Relaxed surfaces of Al3C (R-3m)

Miller indices refer to the conventional cell with roughly a = 3.1 Å, c = 20.0 Å. A slab's termination, or an adsorbate's site, needn't be the most stable one. Unless it was free, the lattice is the bulk crystal's, which may come from another functional.

A (10-14) slab (12 Al and 4 C atoms), relaxed in RPBE:
16
Lattice="3.0921 0 0 0 7.5791 0 0 0 21.5867" pbc="T T F"
Al 0 6.375 7.048
C 1.546 0.084 7.162
Al 1.546 3.959 7.356
Al 0 1.426 7.479
Al 1.546 7.537 9.27
C 0 1.301 9.585
Al 0 5.125 9.696
Al 1.546 2.642 9.93
Al 0 1.152 11.657
Al 1.546 6.249 11.891
C 1.546 2.493 12.002
Al 0 3.837 12.317
Al 1.546 2.369 14.107
Al 0 7.415 14.231
C 0 3.711 14.425
Al 1.546 4.998 14.538

A (10-14) slab with N added as an adsorbate (24 Al, 8 C and 1 N atoms), relaxed in RPBE with the first 16 atoms held:
33
Lattice="6.1841 0 0 0 7.5791 0 0 0 21.5867" pbc="T T F"
Al 0 6.375 5.798
Al 3.092 6.375 5.798
C 1.546 0.084 5.912
C 4.638 0.084 5.912
Al 1.546 3.959 6.106
Al 4.638 3.959 6.106
Al 0 1.426 6.229
Al 3.092 1.426 6.229
Al 1.546 7.537 8.02
Al 4.638 7.537 8.02
C 0 1.301 8.335
C 3.092 1.301 8.335
Al 0 5.125 8.446
Al 3.092 5.125 8.446
Al 1.546 2.642 8.68
Al 4.638 2.642 8.68
Al 0.002 1.156 10.427
Al 3.09 1.156 10.427
Al 1.546 6.237 10.594
C 1.546 2.509 10.747
Al 4.638 6.259 10.664
C 4.638 2.484 10.788
Al 3.1 3.873 11.073
Al 6.176 3.873 11.073
Al 1.546 2.427 12.806
Al 4.638 2.396 12.897
Al 3.099 7.519 13.147
Al 6.177 7.519 13.147
C 3.098 3.756 13.187
C 6.178 3.755 13.187
Al 4.638 5.027 13.27
Al 1.546 4.898 13.55
N 1.546 6.7 13.814

A (10-14) slab with N added as an adsorbate (24 Al, 8 C and 1 N atoms), relaxed in RPBE with the first 16 atoms held:
33
Lattice="6.1841 0 0 0 7.5791 0 0 0 21.5867" pbc="T T F"
Al 0 6.375 5.798
Al 3.092 6.375 5.798
C 1.546 0.084 5.912
C 4.638 0.084 5.912
Al 1.546 3.959 6.106
Al 4.638 3.959 6.106
Al 0 1.426 6.229
Al 3.092 1.426 6.229
Al 1.546 7.537 8.02
Al 4.638 7.537 8.02
C 0 1.301 8.335
C 3.092 1.301 8.335
Al 0 5.125 8.446
Al 3.092 5.125 8.446
Al 1.546 2.642 8.68
Al 4.638 2.642 8.68
Al 3.098 1.16 10.409
Al 6.178 1.16 10.409
C 4.638 2.526 10.741
Al 1.546 6.248 10.665
Al 4.638 6.296 10.715
C 1.546 2.475 10.782
Al 0.005 3.832 11.08
Al 3.087 3.832 11.08
Al 4.638 2.397 12.864
Al 1.546 2.448 12.969
C 3.106 3.728 13.176
C 6.17 3.728 13.176
Al 3.121 7.443 13.167
Al 6.155 7.443 13.167
Al 1.546 4.993 13.261
Al 4.638 5.036 13.298
N 1.546 0.735 13.622

A (10-14) slab (24 Al and 8 C atoms), relaxed in RPBE with the first 16 atoms held:
32
Lattice="6.1841 0 0 0 7.5791 0 0 0 21.5867" pbc="T T F"
Al 0 6.375 5.798
Al 3.092 6.375 5.798
C 1.546 0.084 5.912
C 4.638 0.084 5.912
Al 1.546 3.959 6.106
Al 4.638 3.959 6.106
Al 0 1.426 6.229
Al 3.092 1.426 6.229
Al 1.546 7.537 8.02
Al 4.638 7.537 8.02
C 0 1.301 8.335
C 3.092 1.301 8.335
Al 0 5.125 8.446
Al 3.092 5.125 8.446
Al 1.546 2.642 8.68
Al 4.638 2.642 8.68
Al 0 1.148 10.41
Al 3.092 1.148 10.41
Al 1.546 6.257 10.673
Al 4.638 6.257 10.674
C 1.546 2.49 10.756
C 4.638 2.489 10.757
Al 0 3.829 11.085
Al 3.092 3.829 11.085
Al 1.546 2.353 12.868
Al 4.638 2.353 12.867
Al 0 7.396 13.006
Al 3.092 7.396 13.006
C 0 3.691 13.19
C 3.092 3.691 13.19
Al 1.546 4.98 13.319
Al 4.638 4.98 13.323

A (10-14) slab with O added as an adsorbate (24 Al, 8 C and 1 O atoms), relaxed in RPBE with the first 16 atoms held:
33
Lattice="6.1841 0 0 0 7.5791 0 0 0 21.5867" pbc="T T F"
Al 0 6.375 5.798
Al 3.092 6.375 5.798
C 1.546 0.084 5.912
C 4.638 0.084 5.912
Al 1.546 3.959 6.106
Al 4.638 3.959 6.106
Al 0 1.426 6.229
Al 3.092 1.426 6.229
Al 1.546 7.537 8.02
Al 4.638 7.537 8.02
C 0 1.301 8.335
C 3.092 1.301 8.335
Al 0 5.125 8.446
Al 3.092 5.125 8.446
Al 1.546 2.642 8.68
Al 4.638 2.642 8.68
Al 3.112 1.156 10.412
Al 6.164 1.156 10.412
Al 1.546 6.23 10.63
C 4.638 2.538 10.729
Al 4.638 6.281 10.677
C 1.546 2.458 10.795
Al 0.004 3.846 11.065
Al 3.088 3.846 11.065
Al 4.638 2.389 12.83
Al 1.546 2.493 12.906
Al 3.095 7.429 13.079
Al 6.182 7.428 13.079
C 3.103 3.731 13.17
C 6.173 3.731 13.17
Al 1.546 5.029 13.283
Al 4.638 5.033 13.305
O 1.546 0.812 13.581

A (10-14) slab with O added as an adsorbate (24 Al, 8 C and 1 O atoms), relaxed in RPBE with the first 16 atoms held:
33
Lattice="6.1841 0 0 0 7.5791 0 0 0 21.5867" pbc="T T F"
Al 0 6.375 5.798
Al 3.092 6.375 5.798
C 1.546 0.084 5.912
C 4.638 0.084 5.912
Al 1.546 3.959 6.106
Al 4.638 3.959 6.106
Al 0 1.426 6.229
Al 3.092 1.426 6.229
Al 1.546 7.537 8.02
Al 4.638 7.537 8.02
C 0 1.301 8.335
C 3.092 1.301 8.335
Al 0 5.125 8.446
Al 3.092 5.125 8.446
Al 1.546 2.642 8.68
Al 4.638 2.642 8.68
Al 0.002 1.148 10.416
Al 3.09 1.148 10.415
Al 1.546 6.25 10.619
Al 4.638 6.261 10.661
C 1.546 2.5 10.753
C 4.638 2.473 10.783
Al 3.104 3.852 11.07
Al 6.172 3.852 11.07
Al 1.546 2.385 12.833
Al 4.638 2.395 12.907
Al 0.013 7.512 13.121
Al 3.076 7.513 13.121
C 3.099 3.753 13.179
C 6.178 3.753 13.179
Al 4.638 5.04 13.243
Al 1.546 4.914 13.388
O 1.546 6.643 13.918
